Relaxed surfaces of La2BC (C2/m)

Miller indices refer to the conventional cell with roughly a = 15.7 Å, b = 3.8 Å, c = 13.1 Å, beta = 102.6°. A slab's termination, or an adsorbate's site, needn't be the most stable one. Unless it was free, the lattice is the bulk crystal's, which may come from another functional.

A (100) slab (4 B, 4 C and 8 La atoms, net moment 1.6 μB), relaxed in r2SCAN:
16
Lattice="3.8046 0 0 0 13.1131 0 0 0 21.5996" pbc="T T F"
La 0 6.577 7.873
La 0 10.13 8.432
B 1.902 8.095 9.387
C 1.902 6.564 9.495
La 1.902 0.277 9.687
C 1.902 10.951 10.119
La 1.902 4.108 10.301
B 1.902 9.457 10.292
B 0 1.936 11.307
La 0 7.285 11.298
C 0 0.442 11.481
La 0 11.117 11.912
C 0 4.829 12.104
B 0 3.298 12.212
La 1.902 1.264 13.168
La 1.902 4.816 13.727

A (100) slab with O added as an adsorbate (8 B, 8 C, 16 La and 1 O atoms, net moment 3.6 μB), relaxed in r2SCAN with the first 16 atoms held:
33
Lattice="7.6092 0 0 0 13.1131 0 0 0 21.5996" pbc="T T F"
La 0 6.577 6.623
La 3.805 6.577 6.623
La 0 10.13 7.182
La 3.805 10.13 7.182
B 1.902 8.095 8.137
B 5.707 8.095 8.137
C 1.902 6.564 8.245
C 5.707 6.564 8.245
La 1.902 0.277 8.437
La 5.707 0.277 8.437
C 1.902 10.951 8.869
C 5.707 10.951 8.869
B 1.902 9.457 9.042
B 5.707 9.457 9.042
La 1.902 4.108 9.051
La 5.707 4.108 9.051
La 0.002 7.268 10.046
La 3.803 7.267 10.046
B 0.045 1.941 10.097
B 3.76 1.94 10.097
C 0.013 0.453 10.214
C 3.792 0.452 10.214
La 0.081 11.133 10.789
La 3.723 11.132 10.789
C 0.022 4.829 10.867
C 3.783 4.829 10.867
B 3.856 3.305 10.971
B 7.557 3.305 10.971
La 5.707 1.375 11.936
La 1.903 0.951 12.009
O 1.902 11.824 12.105
La 1.902 4.745 12.5
La 5.707 4.834 12.489
